Relaxed point defects in Ta2S (Pbcm)

Each is one defect in a periodic cell, named by the atoms that it adds and removes. Nearby atoms may have rearranged, and its site needn't be the most stable one. Unless it was free, the lattice is the bulk crystal's, which may come from another functional.

One interstitial Cl atom (ClS24Ta48), relaxed in r2SCAN with the lattice free:
73
Lattice="-7.4436 0.0084 -15.5783 -14.8701 5.5984 -15.5894 29.75 -0.0035 31.1684" pbc="T T T"
S -16.204 4.184 -23.456
Ta -14.172 3.365 -22.064
Ta -14.96 4.836 -19.665
Ta -12.278 3.497 -19.597
S -11.813 4.137 -17.253
S -8.718 4.159 -15.642
Ta -8.183 2.114 -14.185
Ta -6.747 4.914 -14.15
S -11.804 4.182 -14.067
Ta -5.367 2.157 -13.153
Ta -9.528 4.891 -13.164
Ta -7.514 3.46 -11.682
Ta -4.866 4.788 -11.707
Ta -5.347 2.137 -10.229
Ta -9.543 4.934 -10.245
S -3.071 1.432 -9.362
S -4.392 4.227 -9.381
Ta -6.733 4.941 -9.248
S -1.334 4.145 -7.842
Ta -0.73 0.578 -6.47
Ta 0.694 3.381 -6.475
S -3.075 1.296 -6.344
S -4.386 4.073 -6.34
Ta 2.083 0.576 -5.493
Ta -2.118 3.384 -5.472
Ta 0.051 2.075 -4.067
Ta -2.615 0.722 -4.025
Ta 2.565 3.529 -4.01
Ta -0.094 4.865 -4.031
Ta 2.001 0.556 -2.62
Ta -2.088 3.416 -2.544
Ta -0.724 0.692 -1.679
Cl 4.201 1.246 -1.698
Ta 0.691 3.397 -1.566
S 3.049 4.101 -1.644
S 6.146 2.873 -0.56
S 1.32 1.386 -0.125
S 6.138 5.415 0.401
Ta 6.722 2.006 1.536
S 3.059 4.2 1.517
Ta 8.209 5.009 1.525
S 4.339 1.369 1.592
Ta 9.487 2.161 2.48
Ta 5.253 4.95 2.557
Ta 7.499 0.651 3.929
Ta 4.836 1.982 3.893
Ta 7.356 3.482 3.921
Ta 10.039 4.823 3.877
Ta 9.526 2.147 5.366
Ta 5.331 4.946 5.403
S 10.491 4.24 6.196
S 11.791 1.443 6.257
Ta 6.719 2.147 6.334
Ta 8.145 4.944 6.342
S 8.738 1.353 7.73
Ta 14.156 0.565 9.103
S 11.8 1.27 9.244
S 10.482 4.084 9.239
Ta 12.767 3.375 10.038
Ta 16.956 0.581 10.104
Ta 14.928 2.041 11.517
Ta 12.268 0.729 11.556
Ta 12.681 3.39 12.871
Ta 16.947 0.562 13.034
S 19.205 1.35 13.871
Ta 15.651 3.304 13.916
Ta 14.195 0.566 14.08
S 16.228 1.32 15.578
S 19.158 1.464 17.25
Ta 22.363 0.675 19.524
Ta 19.706 2.013 19.519
Ta 21.6 2.151 21.937
S 23.634 1.349 23.306
